Relaxed structures from a DFT study of Fe on Ga's site at the As core of the 30° Shockley partial in GaAs (F-43m)

They can include metastable forms and reference structures, such as a clean host or a free molecule. Learned potentials proposed many of the starting structures, and made any amorphous part.

The defect in the dipole's cell (As288FeGa287, charge -1, net moment 4 μB), relaxed in r2SCAN:
576
Lattice="21.4436 -19.6645 0.9696 20.3312 19.6645 -0.8532 0 0 16.0337" pbc="T T T"
As 12.494 9.406 -0.358
Ga 28.724 10.231 -0.287
As 17.195 6.133 -0.183
As 24.152 6.123 -0.152
Ga 19.515 6.941 -0.151
Ga 26.458 6.939 -0.206
As 19.489 9.393 -0.163
As 26.428 9.389 -0.21
Ga 14.828 10.215 -0.232
Ga 21.805 10.206 -0.158
As 14.855 12.676 -0.205
Ga 24.115 13.477 -0.151
As 21.912 2.852 -0.071
Ga 17.256 3.681 -0.117
Ga 24.217 3.671 -0.098
As 21.805 12.658 -0.123
Ga 17.188 13.488 -0.132
As 24.137 15.923 -0.079
Ga 15.209 0.413 0.047
Ga 22.023 0.399 0.045
As 17.253 15.943 -0.046
Ga 19.586 16.777 -0.019
As 12.969 -0.452 0.123
Ga 26.86 -2.858 0.237
Ga 12.977 -2.911 0.277
As 29.294 -6.936 0.403
As 31.642 -3.584 0.395
Ga 10.728 -6.293 0.465
Ga 31.623 -6.067 0.496
As 10.75 -3.888 0.467
As 8.392 -7.003 0.596
Ga 6.096 -2.89 0.692
Ga 34 -2.807 0.861
As 6.19 -0.46 0.903
Ga 3.959 0.404 0.964
As 41.225 -0.425 1.101
Ga 38.938 0.411 1.161
As 4.243 2.859 1.218
As 34.162 -0.364 1.279
Ga 6.614 3.643 1.331
As 6.645 6.121 1.385
Ga 34.491 3.748 1.505
As 34.528 6.19 1.535
Ga 8.983 6.926 1.564
Ga 11.328 10.255 1.619
As 9.524 -0.569 1.731
As 11.42 2.801 1.699
As 32.191 2.995 1.674
As 13.688 6.13 1.724
Ga 29.909 6.998 1.671
As 29.892 9.437 1.692
Ga 13.727 3.67 1.8
Ga 27.679 3.68 1.85
As 27.623 6.135 1.79
Ga 16.014 6.945 1.806
As 16.001 9.402 1.786
As 22.963 9.39 1.842
Ga 18.326 10.214 1.838
Ga 25.273 10.208 1.803
As 25.268 12.657 1.834
As 18.431 2.857 1.911
As 25.382 2.856 1.91
Ga 20.743 3.671 1.92
As 20.68 6.124 1.862
Ga 22.992 6.938 1.853
As 18.341 12.67 1.875
Ga 20.662 13.489 1.892
As 23.218 -0.42 2.048
As 30.042 -0.408 1.954
Ga 11.728 0.365 2.05
Ga 25.518 0.403 2.009
As 20.714 15.943 1.976
Ga 23.033 16.779 1.957
As 16.273 -0.413 2.11
Ga 18.57 0.408 2.068
As 18.734 -16.789 2.21
Ga 21.05 -15.962 2.18
As 21.042 -3.686 2.19
Ga 16.402 -2.866 2.213
Ga 23.354 -2.871 2.192
As 21.111 -13.505 2.254
Ga 16.501 -12.669 2.312
Ga 23.435 -12.691 2.269
As 16.503 -10.219 2.333
As 23.453 -10.232 2.293
Ga 18.813 -9.406 2.291
Ga 25.778 -9.416 2.338
As 18.789 -6.953 2.272
As 25.768 -6.958 2.309
Ga 14.152 -6.152 2.347
Ga 21.101 -6.139 2.258
As 14.11 -3.699 2.299
As 28.051 -3.678 2.285
Ga 30.372 -2.82 2.321
Ga 28.093 -6.135 2.38
Ga 9.543 -2.949 2.381
Ga 32.17 0.655 2.376
As 30.451 -10.259 2.487
Ga 11.876 -9.435 2.464
As 11.859 -6.994 2.49
As 32.793 -6.932 2.536
Ga 7.237 -6.175 2.613
As 7.244 -3.738 2.66
Ga 35.136 -6.148 2.757
As 35.191 -3.691 2.843
Fe 7.541 0.434 2.769
Ga 37.548 -2.889 2.937
As 2.845 -0.424 2.975
Ga 0.564 0.416 3.034
As 37.79 -0.436 3.147
Ga 35.509 0.367 3.244
As 7.822 2.81 3.337
As 35.619 2.856 3.459
Ga 10.151 3.606 3.618
As 10.177 6.089 3.6
Ga 33.381 6.991 3.559
Ga 31.085 3.848 3.689
As 31.052 6.262 3.678
Ga 12.497 6.942 3.702
As 12.5 9.415 3.651
Ga 28.738 10.23 3.716
As 14.922 2.856 3.846
As 28.842 2.862 3.841
As 17.189 6.126 3.827
Ga 26.466 6.95 3.799
As 19.491 9.394 3.844
As 26.434 9.401 3.796
Ga 14.83 10.226 3.777
As 14.849 12.688 3.807
As 21.917 2.854 3.934
Ga 17.247 3.67 3.895
Ga 24.219 3.672 3.909
As 24.16 6.125 3.854
Ga 19.51 6.939 3.859
Ga 21.808 10.213 3.85
As 21.819 12.668 3.884
Ga 17.182 13.492 3.882
Ga 24.133 13.494 3.854
As 24.186 15.949 3.929
Ga 22.058 0.403 4.042
Ga 28.913 0.381 3.979
As 17.237 15.946 3.974
Ga 19.566 16.777 3.994
As 19.765 -0.417 4.062
As 26.627 -0.422 4.057
Ga 15.042 0.41 4.082
As 22.193 -16.786 4.177
Ga 17.582 -15.965 4.231
Ga 24.531 -15.968 4.191
As 17.575 -3.689 4.213
As 24.53 -3.692 4.22
Ga 19.876 -2.869 4.184
As 12.721 -0.433 4.181
As 17.643 -13.506 4.299
As 24.592 -13.506 4.274
Ga 19.955 -12.686 4.266
Ga 26.925 -12.69 4.338
As 19.968 -10.228 4.293
Ga 15.35 -9.41 4.349
Ga 22.285 -9.413 4.292
As 15.327 -6.962 4.336
As 22.266 -6.958 4.272
Ga 17.63 -6.141 4.278
Ga 24.587 -6.146 4.297
Ga 12.928 -2.88 4.293
Ga 26.848 -2.866 4.254
As 13.05 -10.239 4.434
As 26.953 -10.225 4.356
As 29.299 -6.932 4.411
As 31.66 -3.582 4.4
Ga 29.287 -9.407 4.463
Ga 10.666 -6.125 4.477
Ga 31.629 -6.065 4.501
As 10.623 -3.648 4.474
As 8.383 -6.989 4.598
Ga 6.167 -2.857 4.719
As 6.411 -0.402 4.802
Ga 34.041 -2.844 4.854
Ga 32.256 0.65 4.859
Ga 4.105 0.406 4.954
As 41.157 -0.423 5.128
Ga 38.871 0.414 5.202
As 4.262 2.873 5.214
As 34.379 -0.43 5.274
Ga 6.614 3.702 5.276
As 6.647 6.158 5.386
Ga 34.513 3.752 5.484
As 34.537 6.193 5.542
As 32.229 2.975 5.637
Ga 8.991 6.935 5.562
Ga 11.329 10.26 5.627
As 11.385 2.794 5.715
As 13.678 6.116 5.736
Ga 29.904 7.007 5.708
As 29.891 9.443 5.711
Ga 13.717 3.65 5.819
Ga 27.671 3.684 5.828
As 27.618 6.139 5.798
Ga 16.008 6.937 5.815
As 15.999 9.396 5.791
As 22.962 9.388 5.85
Ga 18.325 10.209 5.845
Ga 25.271 10.201 5.812
As 25.259 12.649 5.847
As 30.243 -0.35 5.948
As 18.437 2.857 5.916
As 25.375 2.856 5.919
Ga 20.747 3.671 5.927
As 20.682 6.123 5.869
Ga 22.994 6.936 5.858
As 18.344 12.665 5.879
Ga 20.665 13.488 5.896
Ga 23.035 16.785 5.947
Ga 18.588 0.407 6.039
Ga 25.481 0.402 6.047
As 20.718 15.944 5.975
As 16.297 -0.42 6.054
As 23.192 -0.423 6.074
As 18.72 -16.787 6.222
Ga 21.039 -15.959 6.189
As 21.039 -3.688 6.204
Ga 16.406 -2.872 6.205
Ga 23.35 -2.873 6.204
As 21.107 -13.502 6.263
Ga 16.507 -12.667 6.318
Ga 23.43 -12.682 6.274
As 16.506 -10.217 6.345
As 23.453 -10.224 6.301
Ga 18.814 -9.406 6.302
Ga 25.78 -9.408 6.348
As 18.788 -6.953 6.286
As 25.776 -6.948 6.317
Ga 14.159 -6.159 6.341
Ga 21.1 -6.141 6.27
As 14.115 -3.708 6.276
As 28.075 -3.658 6.29
Ga 30.401 -2.783 6.319
Ga 11.611 0.387 6.256
Ga 11.877 -9.439 6.436
As 11.862 -6.998 6.426
Ga 28.105 -6.121 6.386
As 30.453 -10.252 6.495
As 32.791 -6.928 6.548
Ga 7.229 -6.202 6.627
Ga 9.521 -2.998 6.608
As 7.222 -3.764 6.703
Ga 35.131 -6.144 6.778
As 35.176 -3.686 6.879
As 2.861 -0.414 6.921
Ga 7.312 0.424 6.941
Ga 37.528 -2.877 6.958
Ga 0.579 0.42 6.998
As 9.498 -0.606 7.245
As 37.707 -0.417 7.202
Ga 35.413 0.444 7.334
As 7.753 2.846 7.306
As 35.602 2.902 7.48
Ga 10.141 3.597 7.635
As 10.154 6.081 7.61
Ga 33.374 6.994 7.564
Ga 31.087 3.728 7.674
As 31.072 6.18 7.675
Ga 12.486 6.933 7.71
As 12.494 9.408 7.658
Ga 28.724 10.227 7.726
As 28.814 2.885 7.839
As 17.196 6.133 7.834
Ga 26.458 6.938 7.811
As 26.428 9.388 7.806
Ga 14.829 10.216 7.784
As 14.856 12.677 7.812
Ga 28.999 0.441 7.912
As 14.948 2.853 7.853
As 21.913 2.851 7.945
Ga 17.259 3.681 7.9
Ga 24.218 3.67 7.919
As 24.152 6.122 7.864
Ga 19.516 6.942 7.866
As 19.49 9.395 7.854
Ga 21.807 10.209 7.859
As 21.807 12.663 7.894
Ga 17.188 13.488 7.885
Ga 24.118 13.481 7.864
As 24.139 15.933 7.939
As 26.699 -0.41 8.033
As 17.251 15.944 7.971
Ga 19.583 16.778 7.997
As 12.961 -0.456 8.143
As 19.723 -0.416 8.079
Ga 15.207 0.412 8.064
Ga 22.024 0.399 8.061
As 22.197 -16.783 8.177
Ga 17.583 -15.96 8.247
Ga 24.531 -15.957 8.184
As 17.56 -3.686 8.223
As 24.541 -3.685 8.227
Ga 19.864 -2.868 8.193
As 17.642 -13.501 8.31
As 24.591 -13.499 8.277
Ga 19.954 -12.684 8.277
Ga 26.923 -12.687 8.35
As 19.971 -10.227 8.302
Ga 22.288 -9.411 8.302
As 15.313 -6.96 8.346
As 22.273 -6.955 8.28
Ga 17.619 -6.14 8.287
Ga 24.593 -6.14 8.305
Ga 12.984 -2.916 8.295
Ga 26.86 -2.858 8.254
As 13.03 -10.221 8.44
As 26.951 -10.223 8.368
Ga 15.339 -9.412 8.358
As 29.294 -6.933 8.421
As 31.643 -3.583 8.412
Ga 29.285 -9.408 8.472
Ga 10.73 -6.301 8.478
Ga 31.623 -6.065 8.513
As 10.754 -3.893 8.477
As 8.392 -7.005 8.606
Ga 6.104 -2.898 8.731
Ga 34 -2.806 8.878
As 6.137 -0.427 8.893
Ga 3.899 0.438 8.989
As 41.218 -0.423 9.12
Ga 38.932 0.412 9.18
As 4.221 2.882 9.229
As 34.162 -0.364 9.295
Ga 6.586 3.681 9.3
As 6.637 6.142 9.399
Ga 34.491 3.748 9.522
As 34.528 6.19 9.551
Ga 8.982 6.927 9.579
Ga 11.328 10.254 9.636
As 11.425 2.808 9.704
As 32.191 2.996 9.691
As 13.688 6.13 9.74
Ga 29.91 6.995 9.686
As 29.893 9.433 9.706
As 9.576 -0.621 9.774
Ga 13.74 3.672 9.816
As 27.623 6.134 9.806
Ga 16.015 6.945 9.823
As 16.001 9.402 9.802
Ga 25.273 10.203 9.819
As 25.265 12.653 9.85
As 18.433 2.857 9.927
As 25.382 2.855 9.927
Ga 20.744 3.671 9.937
Ga 27.679 3.678 9.866
As 20.68 6.123 9.879
Ga 22.993 6.937 9.87
As 22.963 9.389 9.859
Ga 18.326 10.213 9.855
As 18.34 12.669 9.892
Ga 20.661 13.488 9.91
As 30.041 -0.407 9.971
Ga 25.518 0.403 10.025
As 20.71 15.943 9.993
Ga 23.028 16.774 9.974
As 16.277 -0.416 10.123
As 23.218 -0.42 10.064
Ga 11.762 0.392 10.081
Ga 18.574 0.407 10.082
As 18.732 -16.789 10.227
Ga 21.047 -15.96 10.196
As 21.043 -3.687 10.206
Ga 16.408 -2.869 10.228
Ga 23.354 -2.871 10.209
As 21.109 -13.503 10.272
Ga 16.501 -12.67 10.329
Ga 23.431 -12.687 10.286
As 16.504 -10.22 10.35
As 23.451 -10.229 10.312
Ga 18.813 -9.407 10.308
As 18.79 -6.954 10.289
As 25.767 -6.955 10.328
Ga 21.102 -6.14 10.275
As 14.117 -3.706 10.314
As 28.051 -3.678 10.303
Ga 30.372 -2.82 10.338
Ga 25.775 -9.413 10.359
Ga 14.157 -6.158 10.362
Ga 28.093 -6.134 10.398
Ga 9.557 -3.01 10.412
Ga 32.169 0.655 10.393
As 30.449 -10.258 10.505
Ga 11.879 -9.442 10.477
As 11.864 -7.002 10.502
As 32.793 -6.933 10.553
Ga 7.237 -6.2 10.627
As 7.252 -3.758 10.68
Ga 35.135 -6.149 10.774
Ga 7.489 0.408 10.776
As 35.189 -3.691 10.86
Ga 37.546 -2.889 10.954
As 2.828 -0.426 10.998
Ga 0.547 0.418 11.057
As 37.787 -0.436 11.165
Ga 35.506 0.367 11.262
As 7.797 2.823 11.296
As 35.618 2.857 11.477
Ga 10.171 3.581 11.636
As 10.163 6.07 11.616
Ga 33.381 6.99 11.576
Ga 31.084 3.848 11.706
As 31.051 6.262 11.695
Ga 12.49 6.929 11.719
As 12.494 9.405 11.668
Ga 28.739 10.221 11.731
As 17.189 6.125 11.844
Ga 26.465 6.948 11.816
As 26.434 9.398 11.813
Ga 14.825 10.22 11.794
As 14.846 12.683 11.823
As 14.926 2.854 11.864
As 28.841 2.862 11.858
Ga 17.251 3.671 11.912
Ga 24.219 3.671 11.925
As 24.16 6.124 11.871
Ga 19.511 6.938 11.876
As 19.49 9.393 11.861
Ga 21.808 10.211 11.868
As 21.818 12.666 11.901
Ga 17.179 13.488 11.899
Ga 24.133 13.487 11.873
As 24.183 15.943 11.945
Ga 28.912 0.381 11.996
As 21.917 2.853 11.951
As 17.233 15.944 11.991
Ga 19.562 16.775 12.012
As 19.766 -0.418 12.078
As 26.626 -0.421 12.074
Ga 15.058 0.408 12.097
Ga 22.06 0.402 12.058
As 22.187 -16.785 12.195
Ga 17.581 -15.964 12.25
Ga 24.52 -15.959 12.213
As 17.577 -3.69 12.231
As 24.53 -3.692 12.239
Ga 19.877 -2.87 12.201
As 12.739 -0.438 12.198
As 17.642 -13.505 12.317
As 24.587 -13.502 12.294
Ga 19.953 -12.686 12.285
As 19.967 -10.228 12.311
Ga 22.284 -9.413 12.312
As 22.266 -6.958 12.29
Ga 17.631 -6.142 12.294
Ga 24.586 -6.145 12.317
Ga 12.94 -2.887 12.306
Ga 26.847 -2.866 12.271
Ga 26.921 -12.692 12.364
As 26.952 -10.227 12.376
Ga 15.35 -9.412 12.366
As 15.328 -6.964 12.353
As 29.298 -6.934 12.428
As 31.659 -3.583 12.417
As 13.05 -10.24 12.452
Ga 29.286 -9.409 12.482
Ga 10.675 -6.147 12.493
Ga 31.629 -6.066 12.519
As 10.64 -3.673 12.498
As 8.388 -6.999 12.613
Ga 6.173 -2.904 12.735
As 6.412 -0.444 12.84
Ga 34.04 -2.844 12.871
Ga 32.255 0.65 12.877
Ga 4.09 0.406 12.962
As 41.15 -0.425 13.15
Ga 38.865 0.414 13.221
As 4.254 2.865 13.231
As 34.378 -0.431 13.292
Ga 6.608 3.66 13.31
As 6.65 6.128 13.397
Ga 34.512 3.753 13.502
As 34.536 6.194 13.56
Ga 8.989 6.923 13.585
Ga 11.327 10.255 13.645
As 11.386 2.784 13.736
As 32.229 2.975 13.655
Ga 29.904 7.007 13.726
As 29.89 9.443 13.73
Ga 13.719 3.648 13.834
Ga 27.67 3.684 13.845
As 13.676 6.113 13.754
As 27.618 6.139 13.815
Ga 16.007 6.935 13.832
As 15.997 9.394 13.808
Ga 25.271 10.199 13.829
As 18.437 2.857 13.934
As 25.375 2.856 13.937
Ga 20.747 3.671 13.944
As 20.682 6.123 13.886
Ga 22.994 6.935 13.874
As 22.961 9.386 13.867
Ga 18.324 10.208 13.862
As 25.26 12.645 13.865
As 18.343 12.663 13.895
Ga 20.663 13.486 13.914
As 30.242 -0.351 13.965
As 20.717 15.941 13.99
Ga 23.035 16.778 13.969
As 16.303 -0.42 14.072
As 23.191 -0.422 14.092
Ga 18.592 0.407 14.055
Ga 25.481 0.402 14.064
As 18.719 -16.787 14.24
Ga 21.039 -15.96 14.212
As 21.038 -3.687 14.222
Ga 16.407 -2.872 14.223
Ga 23.349 -2.872 14.222
As 21.106 -13.503 14.283
Ga 16.506 -12.666 14.336
Ga 23.429 -12.684 14.299
As 23.453 -10.226 14.32
Ga 18.813 -9.405 14.32
As 18.787 -6.952 14.304
As 25.776 -6.951 14.335
Ga 21.099 -6.14 14.288
As 14.117 -3.709 14.296
As 28.074 -3.659 14.307
Ga 30.4 -2.784 14.336
Ga 11.618 0.373 14.262
As 16.504 -10.217 14.364
Ga 25.78 -9.412 14.369
As 11.864 -7.002 14.449
Ga 14.16 -6.16 14.358
Ga 28.104 -6.121 14.404
As 30.451 -10.262 14.512
Ga 11.877 -9.441 14.455
As 32.789 -6.933 14.564
Ga 7.234 -6.216 14.643
Ga 9.529 -3.007 14.617
As 7.233 -3.786 14.719
Ga 35.129 -6.147 14.794
As 35.175 -3.688 14.896
As 2.87 -0.423 14.938
Ga 37.527 -2.878 14.976
Ga 0.587 0.417 15.012
Ga 7.35 0.396 14.984
As 9.536 -0.626 15.226
As 37.705 -0.418 15.221
As 7.76 2.827 15.336
Ga 35.411 0.444 15.351
As 35.602 2.902 15.498
As 10.154 6.073 15.629
Ga 33.373 6.996 15.583
Ga 10.146 3.586 15.664
Ga 31.086 3.729 15.692
As 31.071 6.182 15.694
Ga 12.484 6.93 15.729
Ga 28.999 0.441 15.929
As 14.945 2.853 15.872
As 28.814 2.886 15.856
As 19.722 -0.415 16.098
As 26.698 -0.409 16.05
As 22.202 -16.787 16.196
Ga 24.54 -15.971 16.221
As 17.558 -3.684 16.243
As 24.54 -3.685 16.244
Ga 19.862 -2.867 16.211
Ga 17.582 -15.96 16.266
As 17.641 -13.501 16.328
As 24.595 -13.51 16.295
Ga 19.954 -12.684 16.296
As 19.971 -10.227 16.319
Ga 22.288 -9.411 16.321
As 22.272 -6.955 16.297
Ga 17.617 -6.138 16.305
Ga 24.592 -6.14 16.321
Ga 26.932 -12.708 16.371
As 26.954 -10.238 16.383
Ga 15.338 -9.409 16.376
As 15.311 -6.958 16.366
As 13.029 -10.219 16.461
Ga 29.285 -9.412 16.489
